Relaxed point defects in BaTa2P2O11 (R-3m)

Each is one defect in a periodic cell, named by the atoms that it adds and removes. Nearby atoms may have rearranged, and its site needn't be the most stable one. Unless it was free, the lattice is the bulk crystal's, which may come from another functional.

One O vacancy (Ba4O43P8Ta8, charge +2), loosely relaxed in r2SCAN:
63
Lattice="-10.5802 0 0 -5.2901 -9.1627 0 -5.2901 -3.0542 9.7178" pbc="T T T"
Ba -10.462 -9.157 0
Ba -0.123 -0.005 0.001
Ba -2.649 -4.421 0.063
O -7.93 -1.474 0.434
O -10.446 -6.075 0.465
O -5.438 -6.068 0.48
O -2.646 -1.48 0.49
P -7.933 -1.354 1.913
P -10.556 -6.101 1.958
P -5.326 -6.109 1.973
P -2.647 -1.507 1.996
O -11.823 -5.363 2.442
O -6.684 -9.956 2.54
O -14.487 -9.859 2.469
O -11.956 -9.869 2.474
O -9.186 -9.947 2.54
O -5.287 -7.559 2.482
O -10.583 -7.546 2.482
O -4.068 -5.362 2.462
O -2.652 -2.972 2.483
O -7.944 -2.835 2.524
O -9.294 -5.4 2.575
O -6.599 -5.432 2.601
Ta -7.938 -4.348 3.593
Ta -13.227 -4.597 3.743
Ta -15.882 -9.125 3.789
Ta -10.568 -9.113 3.788
O -9.231 -8.168 4.803
O -6.647 -8.188 4.8
O -11.882 -3.826 4.815
O -3.975 -3.811 4.825
O -10.566 -10.676 4.868
O -14.569 -8.394 4.9
O -11.896 -8.397 4.892
O -13.229 -6.107 4.859
O -9.224 -4.061 4.926
O -6.641 -4.005 4.899
O -10.568 -1.536 4.852
Ta -10.565 -3.103 5.926
Ta -5.297 -3.086 5.929
Ta -13.229 -7.618 5.972
Ta -7.937 -7.869 6.119
O -9.278 -6.794 7.131
O -6.586 -6.81 7.131
O -18.517 -9.382 7.186
O -13.228 -9.243 7.232
O -15.876 -4.666 7.22
O -10.587 -4.663 7.242
O -11.96 -2.354 7.241
O -9.184 -2.269 7.174
O -6.681 -2.26 7.179
O -14.636 -6.85 7.27
O -11.81 -6.857 7.26
O -14.49 -2.354 7.255
P -13.226 -10.709 7.721
P -15.903 -6.109 7.749
P -18.512 -10.86 7.803
P -10.552 -6.113 7.752
O -13.23 -10.735 9.226
O -10.444 -6.153 9.245
O -16.016 -6.131 9.242
O -18.507 -10.734 9.282
Ba -13.228 -7.797 9.662

One Ta vacancy (Ba4O44P8Ta7, charge -5), relaxed in r2SCAN:
63
Lattice="-10.5802 0 0 -5.2901 -9.1627 0 -5.2901 -3.0542 9.7178" pbc="T T T"
Ba -15.879 -9.15 0.306
O -5.289 -5.796 0.344
O -7.648 -1.698 0.348
O -10.582 -6.104 0.393
O -2.928 -1.684 0.351
P -10.58 -6.111 1.891
P -5.287 -6.029 1.856
P -7.873 -1.567 1.856
P -2.712 -1.562 1.861
O -5.287 -7.458 2.234
O -9.112 -0.846 2.207
O -1.478 -0.836 2.223
O -10.581 -7.562 2.425
O -11.833 -5.39 2.439
O -9.325 -5.391 2.435
O -6.535 -5.28 2.429
O -4.037 -5.281 2.425
O -7.864 -3.018 2.441
O -2.716 -3.017 2.435
O -6.609 -0.856 2.44
O -3.983 -0.86 2.444
Ta -10.588 -9.149 3.77
Ta -13.214 -4.588 3.771
Ta -7.944 -4.592 3.77
O -11.946 -8.417 4.802
O -9.248 -8.411 4.819
O -13.283 -6.126 4.807
O -7.882 -6.133 4.801
O -11.911 -3.789 4.819
O -9.253 -3.808 4.82
O -10.589 -10.681 4.906
O -14.548 -3.811 4.893
O -6.616 -3.818 4.902
O -15.85 -10.617 4.953
O -17.138 -8.488 4.971
O -14.65 -8.455 5.03
Ta -13.38 -7.722 5.907
Ta -7.78 -7.733 5.894
Ta -10.575 -2.879 5.896
Ta -5.29 -3.053 5.981
O -19.768 -11.416 7.266
O -17.27 -11.428 7.344
O -14.459 -11.43 7.343
O -11.963 -11.417 7.278
O -17.124 -6.811 7.332
O -11.835 -6.83 7.287
O -9.315 -6.83 7.292
O -15.866 -4.653 7.27
O -10.577 -4.65 7.298
O -18.544 -9.24 7.357
O -13.182 -9.239 7.362
O -14.592 -6.798 7.367
P -10.575 -6.107 7.777
P -18.528 -10.698 7.851
P -13.205 -10.698 7.855
P -15.868 -6.087 7.852
O -10.576 -6.113 9.305
O -18.576 -10.734 9.353
O -13.166 -10.734 9.358
O -15.888 -6.03 9.354
Ba -13.031 -7.528 9.692
Ba -8.116 -7.522 9.689
Ba -10.58 -3.27 9.691

One Ta vacancy (Ba4O44P8Ta7, charge -4, atomic moments summing to 1 μB), loosely relaxed in r2SCAN:
63
Lattice="-10.5802 0 0 -5.2901 -9.1627 0 -5.2901 -3.0542 9.7178" pbc="T T T"
Ba -15.885 -9.112 0.3
O -7.593 -1.728 0.342
O -10.576 -6.136 0.428
O -5.287 -5.831 0.387
O -2.999 -1.712 0.368
P -7.849 -1.579 1.84
P -10.579 -6.112 1.925
P -5.278 -6.048 1.902
P -2.745 -1.563 1.867
O -9.088 -0.849 2.178
O -1.513 -0.818 2.202
O -5.267 -7.474 2.293
O -7.845 -3.025 2.437
O -6.592 -0.863 2.441
O -10.592 -7.546 2.507
O -11.833 -5.376 2.454
O -9.322 -5.386 2.458
O -6.531 -5.304 2.471
O -4.027 -5.291 2.454
O -2.724 -3.012 2.458
O -4.006 -0.86 2.47
Ta -10.606 -9.174 3.775
Ta -13.209 -4.565 3.77
Ta -7.944 -4.563 3.765
O -12.066 -8.505 4.781
O -9.166 -8.473 4.802
O -13.254 -6.134 4.823
O -7.954 -6.118 4.829
O -11.898 -3.778 4.81
O -9.234 -3.732 4.798
O -10.594 -10.686 4.913
O -14.54 -3.823 4.91
O -6.606 -3.838 4.909
O -15.895 -10.554 4.989
O -16.905 -8.263 5.017
O -14.917 -8.26 5.214
Ta -13.4 -7.684 5.918
Ta -7.779 -7.692 5.882
Ta -10.576 -2.841 5.878
Ta -5.287 -3.065 5.999
O -19.762 -11.399 7.247
O -11.82 -6.914 7.155
O -9.288 -6.893 7.188
O -10.571 -4.714 7.197
O -14.459 -11.463 7.339
O -11.963 -11.408 7.269
O -18.476 -9.254 7.276
O -13.227 -9.251 7.308
O -17.109 -6.808 7.329
O -15.865 -4.644 7.285
O -14.545 -6.749 7.443
O -11.977 -2.312 7.352
P -10.566 -6.164 7.667
P -18.511 -10.696 7.824
P -13.215 -10.7 7.836
P -15.866 -6.073 7.882
O -10.579 -6.211 9.183
O -18.575 -10.684 9.325
O -13.171 -10.704 9.339
O -15.94 -6.013 9.38
Ba -13.02 -7.591 9.708
Ba -8.088 -7.564 9.702
Ba -10.579 -3.286 9.671

One P vacancy (Ba4O44P7Ta8, charge -5), loosely relaxed in r2SCAN:
63
Lattice="-10.5802 0 0 -5.2901 -9.1627 0 -5.2901 -3.0542 9.7178" pbc="T T T"
Ba -10.587 -8.516 0.031
Ba -12.66 -4.912 0.034
Ba -8.514 -4.917 0.037
O -5.285 -6.299 0.452
O -8.098 -1.418 0.451
O -2.473 -1.43 0.452
P -5.304 -6.148 1.943
P -7.965 -1.496 1.942
P -2.601 -1.519 1.943
O -6.563 -5.425 2.431
O -2.601 -2.97 2.433
O -7.935 -2.939 2.448
O -6.708 -0.781 2.444
O -10.517 -7.702 2.454
O -11.998 -5.385 2.46
O -4.085 -5.39 2.469
O -9.245 -5.257 2.468
O -3.867 -0.837 2.463
O -17.243 -9.963 2.569
O -14.491 -9.953 2.57
O -15.876 -7.573 2.567
Ta -10.569 -9.034 3.632
Ta -13.116 -4.653 3.632
Ta -8.051 -4.64 3.632
Ta -15.869 -9.162 3.863
O -10.6 -10.66 4.847
O -14.515 -3.807 4.846
O -6.623 -3.829 4.828
O -15.876 -10.696 4.935
O -17.194 -8.392 4.937
O -14.541 -8.398 4.935
O -11.891 -8.371 4.888
O -9.261 -8.406 4.913
O -13.24 -6.093 4.921
O -7.951 -6.105 4.895
O -11.885 -3.841 4.887
O -9.24 -3.815 4.92
Ta -5.289 -3.053 5.794
Ta -13.162 -7.601 5.983
Ta -7.994 -7.599 5.985
Ta -10.579 -3.124 5.983
O -17.301 -11.436 7.243
O -13.187 -9.263 7.247
O -19.812 -11.425 7.295
O -14.453 -11.43 7.255
O -11.941 -11.442 7.298
O -18.546 -9.256 7.253
O -17.125 -6.793 7.25
O -14.615 -6.801 7.257
O -11.824 -6.829 7.31
O -9.332 -6.823 7.313
O -10.583 -4.668 7.314
O -15.868 -4.622 7.288
P -18.553 -10.709 7.773
P -13.191 -10.712 7.776
P -15.869 -6.068 7.775
P -10.581 -6.108 7.897
O -18.545 -10.708 9.286
O -13.199 -10.705 9.289
O -15.874 -9.165 9.264
O -15.872 -6.071 9.288
O -10.583 -6.109 9.376
Ba -5.29 -3.051 9.689

One P vacancy (Ba4O44P7Ta8, charge -4, atomic moments summing to 0.8 μB), loosely relaxed in r2SCAN:
63
Lattice="-10.5802 0 0 -5.2901 -9.1627 0 -5.2901 -3.0542 9.7178" pbc="T T T"
Ba -10.543 -8.829 0.043
Ba -12.946 -4.786 0.05
Ba -8.237 -4.718 0.047
O -5.12 -6.149 0.538
O -8.06 -1.625 0.53
O -2.708 -1.369 0.538
P -5.337 -6.094 2.026
P -2.634 -1.578 2.026
P -7.902 -1.491 2.021
O -12.061 -9.65 2.358
O -10.054 -7.881 2.423
O -12.373 -5.682 2.431
O -6.778 -5.627 2.354
O -9.314 -4.782 2.421
O -12.899 -3.059 2.357
O -6.75 -9.86 2.56
O -15.739 -7.545 2.577
O -9.244 -0.923 2.582
O -4.375 -5.129 2.719
O -7.555 -2.819 2.692
O -3.942 -1.223 2.733
Ta -10.531 -9.067 3.681
Ta -13.169 -4.677 3.684
Ta -8.05 -4.59 3.679
Ta -15.876 -9.163 3.842
O -11.749 -8.019 4.808
O -8.347 -6.154 4.825
O -6.344 -4.249 4.776
O -11.659 -4.149 4.822
O -3.722 -3.358 4.789
O -5.811 -1.541 4.79
O -14.412 -8.616 4.902
O -6.508 -8.167 4.891
O -10.849 -1.544 4.895
O -9.161 -8.743 5.022
O -13.59 -6.029 5.013
O -9.012 -3.541 5.001
Ta -5.291 -3.056 5.7
Ta -13.172 -7.596 5.93
Ta -8.005 -7.609 5.936
Ta -10.572 -3.123 5.93
O -9.322 -11.225 7.223
O -13.015 -9.266 7.174
O -6.617 -6.651 7.171
O -15.644 -4.639 7.213
O -6.774 -2.463 7.223
O -12.091 -2.412 7.174
O -14.572 -11.249 7.281
O -18.329 -9.237 7.288
O -14.7 -6.994 7.297
O -9.393 -6.952 7.315
O -11.895 -6.703 7.278
O -10.428 -4.66 7.297
P -18.548 -10.712 7.725
P -13.186 -10.708 7.723
P -15.871 -6.067 7.724
P -10.582 -6.105 7.852
O -18.521 -10.788 9.238
O -13.133 -10.649 9.236
O -15.954 -6.04 9.237
O -10.606 -6.102 9.339
O -15.864 -9.161 9.456
Ba -5.283 -3.058 9.643

One interstitial O atom (Ba4O45P8Ta8, charge -2), loosely relaxed in r2SCAN:
65
Lattice="-10.5802 0 0 -5.2901 -9.1627 0 -5.2901 -3.0542 9.7178" pbc="T T T"
Ba -5.293 -9.076 0.004
Ba -5.499 -0.077 0.059
O -10.543 -6.031 0.412
O -4.92 -6.111 0.532
O -7.891 -1.608 0.528
O -2.446 -1.499 0.53
P -10.648 -6.078 1.916
P -5.299 -6.082 1.985
P -7.946 -1.461 2.043
P -2.687 -1.486 2.02
O -6.599 -5.258 2.207
O -9.248 -9.824 2.329
O -14.541 -9.859 2.395
O -10.695 -7.554 2.373
O -11.947 -5.354 2.361
O -12.006 -9.861 2.541
O -5.551 -7.535 2.478
O -9.43 -5.333 2.525
O -2.882 -2.951 2.507
O -8.035 -2.891 2.657
O -12.037 -0.878 2.736
O -14.749 -5.448 2.834
Ta -15.903 -9.087 3.85
Ta -7.903 -4.642 3.759
Ta -13.215 -4.547 3.822
Ta -10.397 -8.954 3.923
O -7.671 -6.312 4.537
O -14.478 -8.108 4.621
O -11.746 -3.616 4.584
O -5.359 -1.603 4.683
O -8.712 -9.333 4.836
O -9.904 -7.321 4.827
O -6.47 -3.983 4.77
O -15.456 -10.633 4.907
O -12.852 -6.041 4.924
O -11.954 -8.671 5.068
O -17.048 -8.442 5.104
O -9.129 -3.992 5.062
O -14.384 -3.818 5.09
Ta -8.216 -7.719 5.758
Ta -13.216 -7.623 5.916
Ta -10.533 -3.023 5.898
Ta -5.324 -2.968 5.884
O -17.37 -11.306 6.934
O -12.117 -11.3 7.01
O -14.721 -6.7 7.038
O -6.708 -6.691 7.135
O -10.788 -4.668 7.142
O -9.315 -11.253 7.239
O -13.535 -9.193 7.25
O -9.348 -6.779 7.26
O -5.399 -4.531 7.313
O -14.579 -11.468 7.437
O -7.999 -9.113 7.385
O -11.885 -6.915 7.398
P -15.998 -6.048 7.645
P -18.545 -10.628 7.689
P -13.301 -10.642 7.757
P -10.63 -6.078 7.768
O -18.387 -10.864 9.169
O -13.022 -10.618 9.234
O -15.911 -6.191 9.16
O -10.516 -5.946 9.267
Ba -7.908 -7.432 9.63
Ba -13.501 -7.48 9.699

One interstitial O atom (Ba4O45P8Ta8, charge -1, atomic moments summing to 0.9 μB), loosely relaxed in r2SCAN:
65
Lattice="-10.5802 0 0 -5.2901 -9.1627 0 -5.2901 -3.0542 9.7178" pbc="T T T"
Ba -5.496 -0.054 0.04
O -10.549 -6.075 0.413
O -4.962 -6.084 0.531
O -2.402 -1.484 0.526
O -7.838 -1.647 0.563
P -10.642 -6.074 1.916
P -5.308 -6.063 1.993
P -2.662 -1.484 2.008
P -7.938 -1.449 2.062
O -6.628 -5.28 2.239
O -9.253 -9.866 2.317
O -14.552 -9.873 2.38
O -10.612 -7.541 2.415
O -11.959 -5.394 2.363
O -5.508 -7.519 2.498
O -9.45 -5.263 2.5
O -2.835 -2.952 2.491
O -12.026 -9.793 2.566
O -7.989 -2.854 2.739
O -17.34 -10.006 2.755
O -4.176 -5.4 2.814
Ta -15.885 -9.083 3.84
Ta -7.928 -4.604 3.759
Ta -13.213 -4.531 3.806
Ta -10.426 -9.027 3.866
O -7.878 -6.352 4.513
O -14.379 -8.212 4.616
O -11.722 -3.653 4.58
O -5.43 -1.645 4.635
O -8.768 -9.277 4.845
O -9.943 -7.239 4.835
O -6.441 -4.118 4.79
O -15.513 -10.631 4.903
O -12.896 -6.029 4.928
O -11.78 -8.541 5.138
O -17.022 -8.378 5.097
O -9.102 -3.944 5.083
O -14.367 -3.774 5.073
Ta -8.158 -7.727 5.823
Ta -13.22 -7.585 5.938
Ta -10.547 -3.02 5.91
Ta -5.339 -3.001 5.871
O -17.395 -11.339 6.938
O -12.138 -11.349 6.989
O -14.742 -6.729 6.991
O -6.725 -6.678 7.113
O -10.76 -4.67 7.146
O -9.345 -11.238 7.203
O -13.483 -9.198 7.211
O -9.38 -6.826 7.247
O -5.376 -4.546 7.312
O -14.601 -11.435 7.433
O -7.98 -9.136 7.389
O -11.91 -6.876 7.432
P -15.999 -6.061 7.635
P -18.568 -10.657 7.685
P -13.297 -10.646 7.736
P -10.627 -6.075 7.784
O -15.904 -6.247 9.136
O -18.44 -10.906 9.164
O -13.014 -10.604 9.212
O -10.47 -5.939 9.274
Ba -10.601 -12.091 9.712
Ba -13.484 -7.542 9.7
Ba -7.927 -7.439 9.654

One interstitial Ba atom (Ba5O44P8Ta8, charge +2), loosely relaxed in r2SCAN:
65
Lattice="-10.5802 0 0 -5.2901 -9.1627 0 -5.2901 -3.0542 9.7178" pbc="T T T"
Ba -7.96 -4.561 0.024
O -2.625 -1.535 0.439
O -10.527 -6.096 0.456
O -5.381 -6.076 0.46
O -7.908 -1.601 0.458
P -2.661 -1.514 1.948
P -10.523 -6.058 1.953
P -5.382 -6.053 1.957
P -7.949 -1.6 1.954
Ba -13.233 -7.628 2.235
O -9.222 -0.821 2.439
O -3.928 -0.788 2.428
O -6.715 -9.94 2.491
O -10.571 -7.527 2.504
O -5.336 -7.528 2.492
O -4.071 -5.354 2.462
O -11.826 -5.341 2.455
O -9.303 -5.348 2.524
O -6.591 -5.336 2.54
O -7.964 -3.004 2.547
O -2.672 -2.954 2.492
O -6.701 -0.821 2.502
Ta -15.957 -9.195 3.821
Ta -10.506 -9.205 3.818
Ta -13.249 -4.487 3.82
Ta -7.961 -4.571 3.855
O -14.482 -8.412 4.729
O -13.199 -6.154 4.729
O -11.898 -8.395 4.81
O -15.895 -10.695 4.896
O -9.199 -8.446 4.881
O -7.95 -6.121 4.914
O -14.599 -3.873 4.916
O -11.956 -3.777 4.926
O -9.318 -3.834 4.92
O -5.244 -1.559 4.874
O -17.159 -8.375 4.952
O -6.655 -3.791 4.955
Ta -13.234 -7.627 5.947
Ta -7.944 -7.623 6.036
Ta -5.315 -3.053 6.035
Ta -10.601 -3.047 6.033
O -14.653 -6.808 7.131
O -13.263 -9.215 7.215
O -11.869 -6.815 7.209
O -9.362 -6.833 7.241
O -19.779 -11.41 7.296
O -17.263 -11.398 7.324
O -14.488 -11.406 7.255
O -11.976 -11.366 7.256
O -18.528 -9.223 7.325
O -6.577 -6.803 7.287
O -15.898 -4.635 7.303
O -10.606 -4.65 7.278
P -18.532 -10.68 7.836
P -13.244 -10.653 7.779
P -15.868 -6.106 7.78
P -10.618 -6.111 7.781
O -18.548 -10.689 9.349
O -13.244 -10.668 9.279
O -15.811 -6.152 9.277
O -10.602 -6.126 9.281
Ba -7.953 -7.444 9.695
Ba -10.448 -3.13 9.701
Ba -5.468 -3.101 9.7

One interstitial Ta atom (Ba4O44P8Ta9, charge +5), loosely relaxed in r2SCAN:
65
Lattice="-10.5802 0 0 -5.2901 -9.1627 0 -5.2901 -3.0542 9.7178" pbc="T T T"
Ba -8.1 -4.484 0.145
O -5.298 -6.092 0.384
O -10.628 -6.024 0.57
O -8.053 -1.551 0.574
O -2.943 -1.347 0.565
P -5.364 -6.068 1.854
P -10.592 -6.247 2.048
P -2.607 -1.55 1.992
P -7.817 -1.444 2.045
O -13.033 -3.079 2.326
O -11.785 -0.926 2.332
O -10.297 -7.719 2.409
O -6.395 -0.943 2.379
O -15.696 -7.552 2.455
O -14.537 -5.548 2.471
O -6.568 -5.377 2.458
O -14.054 -9.396 2.578
O -12.114 -6.035 2.58
O -9.599 -5.299 2.738
O -8.115 -2.773 2.758
O -3.637 -0.957 2.99
Ta -13.689 -7.372 3.196
Ta -16.096 -9.288 3.842
Ta -10.478 -9.226 3.798
Ta -13.22 -4.325 3.844
Ta -7.985 -4.551 3.854
O -12.234 -8.211 4.286
O -14.7 -8.143 4.724
O -13.509 -6.101 4.731
O -6.914 -8.665 4.773
O -7.867 -6.194 4.771
O -11.751 -3.929 4.822
O -6.493 -3.883 4.791
O -3.885 -3.429 4.77
O -10.407 -1.59 4.826
O -10.93 -10.52 5.073
O -9.594 -8.218 5.104
O -9.128 -3.888 5.153
Ta -8.046 -7.591 5.998
Ta -5.379 -2.99 5.997
Ta -13.161 -7.663 6.062
Ta -10.535 -3.073 6.088
O -13.093 -9.359 6.885
O -11.666 -6.866 6.883
O -17.003 -6.917 7.028
O -17.307 -11.377 7.139
O -15.718 -4.716 7.054
O -9.238 -11.384 7.231
O -7.981 -9.204 7.249
O -14.497 -6.905 7.22
O -14.528 -11.357 7.309
O -10.653 -4.628 7.324
O -9.208 -6.675 7.366
O -6.747 -2.427 7.366
P -15.831 -6.133 7.633
P -18.55 -10.668 7.749
P -13.219 -10.678 7.764
P -10.586 -6.104 7.771
O -15.901 -6.106 9.13
O -13.263 -10.338 9.203
O -10.902 -6.253 9.207
O -18.499 -10.708 9.258
Ba -15.706 -3.18 9.649
Ba -15.891 -12.168 9.698
Ba -18.341 -7.715 9.652

One interstitial Ta atom (Ba4O44P8Ta9, charge +4, atomic moments summing to 0.8 μB), loosely relaxed in r2SCAN:
65
Lattice="-10.5802 0 0 -5.2901 -9.1627 0 -5.2901 -3.0542 9.7178" pbc="T T T"
Ba -8.073 -4.499 0.097
O -5.313 -6.089 0.371
O -10.632 -6.014 0.559
O -8.064 -1.554 0.56
O -2.958 -1.339 0.573
P -5.355 -6.069 1.846
P -10.593 -6.213 2.043
P -7.847 -1.46 2.039
P -2.623 -1.538 2.006
O -13.047 -3.065 2.341
O -11.802 -0.912 2.343
O -10.301 -7.685 2.417
O -15.707 -7.556 2.431
O -14.533 -5.525 2.432
O -6.563 -5.375 2.448
O -6.427 -0.954 2.386
O -14.126 -9.49 2.607
O -12.067 -5.926 2.611
O -9.555 -5.28 2.698
O -8.11 -2.817 2.721
O -3.664 -0.939 2.986
Ta -13.674 -7.377 3.105
Ta -16.058 -9.29 3.845
Ta -10.52 -9.201 3.797
Ta -7.975 -4.557 3.843
Ta -13.202 -4.352 3.846
O -12.222 -8.215 4.323
O -14.67 -8.202 4.739
O -13.46 -6.097 4.741
O -6.881 -8.653 4.787
O -7.866 -6.199 4.764
O -11.739 -3.921 4.827
O -6.485 -3.886 4.785
O -3.875 -3.456 4.788
O -10.422 -1.611 4.83
O -10.916 -10.525 5.067
O -9.58 -8.232 5.1
O -9.118 -3.892 5.152
Ta -13.184 -7.653 6.031
Ta -8.033 -7.603 5.988
Ta -5.365 -2.993 5.988
Ta -10.526 -3.083 6.094
O -13.096 -9.349 6.908
O -11.677 -6.871 6.902
O -17.02 -6.905 7.049
O -17.305 -11.383 7.148
O -15.735 -4.707 7.074
O -9.236 -11.383 7.242
O -14.518 -6.895 7.231
O -14.527 -11.356 7.318
O -7.973 -9.206 7.259
O -10.652 -4.634 7.333
O -9.212 -6.684 7.357
O -6.745 -2.42 7.358
P -15.838 -6.129 7.647
P -18.546 -10.67 7.754
P -13.214 -10.668 7.763
P -10.593 -6.118 7.768
O -15.918 -6.096 9.146
O -13.254 -10.355 9.212
O -10.884 -6.259 9.214
O -18.496 -10.71 9.263
Ba -15.906 -12.158 9.713
Ba -18.351 -7.69 9.653
Ba -15.732 -3.18 9.653

O in place of one Ba atom (Ba3O45P8Ta8, charge -4), loosely relaxed in r2SCAN:
64
Lattice="-10.5802 0 0 -5.2901 -9.1627 0 -5.2901 -3.0542 9.7178" pbc="T T T"
O -10.549 -6.132 0.437
O -5.271 -6.123 0.459
O -2.616 -1.558 0.474
O -7.943 -1.526 0.481
O -15.835 -9.23 1.392
P -10.584 -6.108 1.936
P -5.296 -6.001 1.947
P -7.828 -1.58 1.968
P -2.745 -1.57 1.962
O -6.568 -5.212 2.341
O -4.08 -0.88 2.327
O -11.847 -5.366 2.432
O -4.045 -5.195 2.374
O -7.799 -3.075 2.378
O -2.78 -3.051 2.413
O -6.496 -0.901 2.362
O -10.607 -7.555 2.487
O -9.332 -5.384 2.485
O -7.057 -10.074 2.918
O -5.308 -7.19 2.895
O -8.812 -0.964 2.944
Ta -15.857 -9.179 3.136
Ta -10.57 -9.217 3.763
Ta -13.268 -4.572 3.766
Ta -7.888 -4.565 3.765
O -9.199 -8.424 4.746
O -13.253 -6.172 4.715
O -10.579 -1.51 4.696
O -17.108 -8.462 4.837
O -14.607 -8.458 4.79
O -11.934 -8.482 4.798
O -7.832 -6.139 4.756
O -11.908 -3.807 4.784
O -9.246 -3.813 4.797
O -14.554 -3.861 4.949
O -6.593 -3.799 4.908
O -5.231 -1.557 4.907
Ta -13.369 -7.73 5.814
Ta -7.784 -7.722 5.825
Ta -10.581 -2.89 5.806
Ta -5.286 -3.058 6.103
O -17.253 -11.358 7.147
O -11.864 -6.801 7.137
O -9.333 -6.8 7.12
O -14.488 -11.381 7.157
O -12.008 -11.376 7.229
O -13.217 -9.208 7.236
O -7.992 -9.21 7.231
O -14.626 -6.822 7.158
O -6.573 -6.829 7.227
O -10.6 -4.611 7.178
O -19.728 -11.406 7.261
O -15.893 -4.694 7.271
P -10.594 -6.085 7.642
P -18.482 -10.658 7.775
P -13.263 -10.661 7.771
P -15.875 -6.15 7.777
O -10.585 -6.115 9.169
O -18.315 -10.617 9.254
O -13.405 -10.634 9.253
O -15.836 -6.324 9.257
Ba -13.197 -7.568 9.656
Ba -8.03 -7.56 9.66
Ba -10.598 -3.065 9.654

O in place of one Ba atom (Ba3O45P8Ta8, charge -3, atomic moments summing to 0.8 μB), loosely relaxed in r2SCAN:
64
Lattice="-10.5802 0 0 -5.2901 -9.1627 0 -5.2901 -3.0542 9.7178" pbc="T T T"
O -5.296 -5.924 0.422
O -7.774 -1.628 0.422
O -2.799 -1.632 0.418
O -10.572 -6.123 0.491
P -5.293 -6.049 1.906
P -7.893 -1.554 1.907
P -2.688 -1.552 1.902
P -10.579 -6.112 1.995
O -10.584 -7.567 2.529
O -5.303 -7.472 2.494
O -11.838 -5.379 2.512
O -9.315 -5.388 2.518
O -6.546 -5.335 2.471
O -4.031 -5.348 2.467
O -7.915 -2.993 2.486
O -2.672 -2.991 2.482
O -9.132 -0.837 2.463
O -6.654 -0.819 2.475
O -3.933 -0.818 2.46
O -1.458 -0.832 2.473
Ta -15.868 -9.158 3.54
Ta -10.577 -9.239 3.803
Ta -13.285 -4.546 3.804
Ta -7.878 -4.548 3.808
O -17.161 -8.436 4.802
O -14.56 -8.424 4.772
O -13.245 -6.12 4.837
O -7.891 -6.122 4.841
O -10.567 -1.509 4.761
O -11.903 -8.433 4.868
O -9.233 -8.438 4.85
O -11.923 -3.792 4.858
O -9.254 -3.819 4.861
O -6.6 -3.803 4.939
O -3.996 -3.818 4.929
O -5.282 -1.571 4.915
Ta -13.28 -7.675 5.899
Ta -7.873 -7.677 5.902
Ta -10.581 -2.982 5.899
Ta -5.29 -3.064 6.165
O -19.703 -11.377 7.225
O -17.229 -11.374 7.215
O -14.507 -11.39 7.223
O -12.028 -11.366 7.23
O -13.252 -9.215 7.242
O -17.132 -6.862 7.236
O -14.615 -6.865 7.22
O -11.847 -6.822 7.186
O -9.325 -6.819 7.172
O -15.868 -4.734 7.236
O -10.591 -4.638 7.197
O -18.505 -9.21 7.255
P -10.583 -6.1 7.709
P -18.473 -10.661 7.803
P -13.267 -10.662 7.8
P -15.869 -6.166 7.8
O -10.578 -6.112 9.213
O -18.344 -10.617 9.286
O -13.384 -10.609 9.285
O -15.861 -6.308 9.283
Ba -15.874 -12.205 9.712
O -10.566 -12.184 9.717
Ba -13.224 -7.633 9.713
Ba -7.942 -7.626 9.713

O in place of one Ta atom (Ba4O45P8Ta7, charge -1, atomic moments summing to 1.8 μB), loosely relaxed in r2SCAN:
64
Lattice="-10.5802 0 0 -5.2901 -9.1627 0 -5.2901 -3.0542 9.7178" pbc="T T T"
Ba -10.648 -9.032 0.037
Ba -13.152 -4.659 0.028
Ba -5.281 -8.852 0.218
O -7.444 -1.88 0.42
O -3.042 -1.763 0.365
O -5.28 -5.894 0.459
O -10.655 -6.205 0.557
P -7.845 -1.556 1.847
P -2.879 -1.61 1.904
O -1.498 -1.012 1.917
P -5.29 -6.026 1.981
O -9.039 -0.701 2.006
P -10.577 -6.077 2.055
O -9.243 -9.833 2.439
O -5.558 -7.403 2.45
O -14.483 -5.474 2.484
O -9.211 -5.47 2.467
O -6.377 -5.007 2.512
O -6.587 -0.879 2.501
O -11.711 -5.142 2.556
O -2.954 -2.981 2.569
O -8.036 -2.931 2.61
O -10.736 -7.474 2.698
Ta -7.88 -4.533 3.744
Ta -13.264 -4.632 3.838
Ta -10.701 -9.182 3.858
O -16.369 -9.57 4.28
O -7.57 -6.275 4.626
O -10.328 -1.462 4.602
O -12.869 -6.12 4.848
O -9.455 -4.057 4.819
O -5.079 -1.632 4.808
O -12.107 -8.703 4.937
O -9.288 -8.33 4.898
O -14.75 -4.181 4.934
O -12.126 -3.485 4.933
O -6.831 -3.69 5.057
O -17.354 -9.355 5.192
O -14.879 -7.977 5.176
Ta -7.851 -7.631 5.861
Ta -10.603 -3.093 5.931
Ta -13.393 -7.627 5.974
Ta -5.284 -3.083 6.003
O -9.099 -6.581 6.987
O -9.086 -2.248 6.998
O -16.914 -6.936 7.056
O -14.346 -2.32 7.143
O -11.862 -11.203 7.232
O -11.615 -6.911 7.231
O -10.628 -4.591 7.249
O -17.122 -11.231 7.262
O -8.037 -9.172 7.332
O -13.32 -9.161 7.372
O -14.417 -6.562 7.432
O -5.405 -4.606 7.376
P -13.226 -10.661 7.722
P -10.425 -6.096 7.672
P -18.482 -10.655 7.75
P -15.848 -6.089 7.815
O -13.342 -10.841 9.212
O -10.232 -6.17 9.163
O -18.522 -10.744 9.257
O -16.052 -6.228 9.293
Ba -13.015 -7.577 9.711
